Relaxed structures: Fm-3m CaF2(110) on Pnma GdScO3(100)

2 cells of CaF2(110) on 1 of GdScO3(100), with [001] along [001]; the film is strained by +3.1% and +0.4% in the plane and −1.7% along its normal. The learned potential PET-MAD placed the film on the substrate, for up to three pairs of terminations. DFT then relaxed up to 6 Å on each side of the interface, with the rest of the substrate held and the rest of the film rigid, and the same atoms of each slab alone.

The interface (20 Ca, 40 F, 14 Gd, 42 O and 14 Sc atoms), relaxed in r2SCAN+rVV10:
130
Lattice="5.4513 0 0 0 7.9097 0 0 0 51.2" pbc="T T F"
O 3.458 0.139 6.614
O 3.458 3.818 6.613
O 0.577 1.98 7.06
Gd 2.818 5.934 7.294
Sc 5.276 0.117 7.466
Sc 5.275 3.841 7.466
Gd 2.663 1.981 7.608
O 4.933 5.934 7.632
O 1.576 4.501 8.556
O 1.577 7.364 8.556
O 4.427 0.512 9.21
O 4.426 3.441 9.208
O 2.001 1.978 9.883
Gd 0.15 5.933 9.883
Sc 2.69 0.018 10.235
Sc 2.69 3.937 10.235
O 3.405 5.933 10.477
Gd 5.339 1.978 10.625
O 1.065 4.496 11.388
O 1.067 7.369 11.388
O 3.767 0.512 11.979
O 3.767 3.443 11.979
Gd 2.626 5.932 12.735
O 0.68 1.977 12.793
Sc 0 0 13.092
Sc 0 3.955 13.092
O 4.771 5.932 13.392
Gd 2.825 1.977 13.45
O 1.685 4.467 14.206
O 1.685 7.398 14.206
O 4.41 0.512 14.849
O 4.41 3.443 14.849
Gd 0.1 5.932 15.605
O 2.046 1.977 15.663
Sc 2.726 0 15.963
Sc 2.726 3.955 15.963
Gd 5.352 1.977 16.321
O 3.406 5.932 16.262
O 1.041 4.467 17.076
O 1.041 7.398 17.076
O 3.767 0.512 17.719
O 3.767 3.443 17.719
O 0.68 1.977 18.533
Gd 2.626 5.932 18.475
Sc 0 0 18.833
Sc 0 3.955 18.833
O 4.771 5.932 19.132
Gd 2.825 1.977 19.191
O 1.685 4.467 19.946
O 1.685 7.398 19.946
O 4.405 0.534 20.566
O 4.392 3.465 20.565
Gd 0.101 5.891 21.333
O 2.064 1.968 21.457
Sc 2.717 3.953 21.701
Sc 2.764 7.904 21.687
O 3.395 5.926 21.99
Gd 5.322 2.029 22.082
O 1.003 4.394 22.803
O 1.079 7.351 22.795
O 3.86 0.52 23.419
O 3.81 3.464 23.411
Gd 2.689 5.903 24.215
O 0.542 1.949 24.306
Sc 0.133 7.795 24.464
Sc 0.02 3.996 24.653
Gd 2.681 2.019 24.774
O 4.815 5.939 24.817
O 1.865 4.173 25.437
O 1.971 7.728 25.454
F 4.2 2.959 26.294
F 1.642 1.929 27.63
Ca 2.473 4.086 27.593
F 1.068 5.85 27.719
Ca 2.304 7.648 27.665
F 3.724 5.944 27.765
F 3.84 0.222 29.332
F 3.916 3.786 29.413
Ca 5.376 1.98 29.495
F 1.14 3.92 29.538
Ca 5.199 5.867 29.455
F 1.044 7.87 29.563
Ca 2.559 3.931 31.348
F 3.865 5.932 31.314
Ca 2.556 7.907 31.341
F 1.249 1.958 31.367
F 3.95 1.959 31.367
F 1.195 5.905 31.36
Ca 5.281 1.961 33.23
F 1.175 3.939 33.23
F 3.935 3.938 33.23
Ca 5.281 5.916 33.23
F 1.175 7.894 33.23
F 3.935 7.893 33.23
F 1.209 1.96 35.116
F 3.901 1.961 35.115
Ca 2.556 3.939 35.116
F 1.209 5.915 35.116
F 3.901 5.916 35.115
Ca 2.556 7.893 35.116
Ca 5.281 1.961 37.002
F 1.175 3.939 37.001
F 3.935 3.938 37.002
Ca 5.281 5.916 37.002
F 1.175 7.894 37.001
F 3.935 7.893 37.002
F 1.209 1.96 38.888
F 3.901 1.961 38.887
Ca 2.556 3.939 38.888
F 1.209 5.915 38.888
F 3.901 5.916 38.887
Ca 2.556 7.893 38.888
Ca 5.282 1.962 40.745
Ca 5.282 5.916 40.745
F 1.18 3.937 40.784
F 3.935 3.937 40.784
F 1.18 7.892 40.784
F 3.935 7.892 40.784
F 1.216 1.958 42.633
F 3.892 1.959 42.634
F 1.216 5.913 42.633
F 3.892 5.914 42.634
Ca 2.555 3.936 42.737
Ca 2.555 7.89 42.737
Ca 5.281 1.957 44.376
Ca 5.281 5.912 44.376
F 1.105 3.936 44.551
F 4.008 3.935 44.554
F 1.105 7.89 44.551
F 4.008 7.889 44.554

The strained slab of Fm-3m CaF2(110) alone (20 Ca and 40 F atoms), relaxed in r2SCAN+rVV10:
60
Lattice="5.4513 0 0 0 7.9097 0 0 0 30.24" pbc="T T F"
F 1.143 1.944 6.643
F 3.702 1.945 6.643
F 1.143 5.899 6.643
F 3.702 5.9 6.643
Ca 2.422 3.922 6.799
Ca 2.422 7.876 6.799
Ca 5.148 1.945 8.449
Ca 5.148 5.9 8.449
F 1.036 3.922 8.548
F 3.808 3.922 8.548
F 1.036 7.877 8.548
F 3.808 7.877 8.548
F 1.074 1.945 10.4
F 3.77 1.945 10.401
Ca 2.422 3.923 10.434
F 1.074 5.9 10.4
F 3.77 5.9 10.401
Ca 2.422 7.878 10.434
Ca 5.147 1.946 12.291
F 1.042 3.924 12.291
F 3.801 3.923 12.291
Ca 5.147 5.901 12.291
F 1.042 7.879 12.291
F 3.801 7.878 12.291
F 1.075 1.946 14.177
F 3.767 1.946 14.177
Ca 2.422 3.924 14.177
F 1.075 5.9 14.177
F 3.767 5.901 14.177
Ca 2.422 7.879 14.177
Ca 5.147 1.946 16.063
F 1.042 3.924 16.063
F 3.801 3.923 16.063
Ca 5.147 5.901 16.063
F 1.042 7.879 16.063
F 3.801 7.878 16.063
F 1.075 1.946 17.949
F 3.767 1.946 17.948
Ca 2.422 3.924 17.949
F 1.075 5.9 17.949
F 3.767 5.901 17.948
Ca 2.422 7.879 17.949
Ca 5.148 1.947 19.806
F 1.046 3.922 19.845
F 3.801 3.922 19.845
Ca 5.148 5.901 19.806
F 1.046 7.877 19.845
F 3.801 7.877 19.845
F 1.082 1.943 21.694
F 3.758 1.944 21.695
F 1.082 5.898 21.694
F 3.758 5.899 21.695
Ca 2.422 3.921 21.798
Ca 2.422 7.875 21.798
Ca 5.147 1.942 23.437
Ca 5.147 5.897 23.437
F 0.971 3.921 23.612
F 3.874 3.92 23.615
F 0.971 7.875 23.612
F 3.874 7.875 23.615
